Relaxed crystal structures

K2SrBe2F8 (R-3m), relaxed in r2SCAN+rVV10:
{"group": "R-3m", "cell": {"a": 5.327, "c": 20.311}, "sites": [["K", "6c", 0, 0, 0.2014], ["Sr", "3a", 0, 0, 0], ["Be", "6c", 0, 0, 0.4029], ["F", "6c", 0, 0, 0.327], ["F", "18h", 0.1584, 0.8416, 0.5724]]}
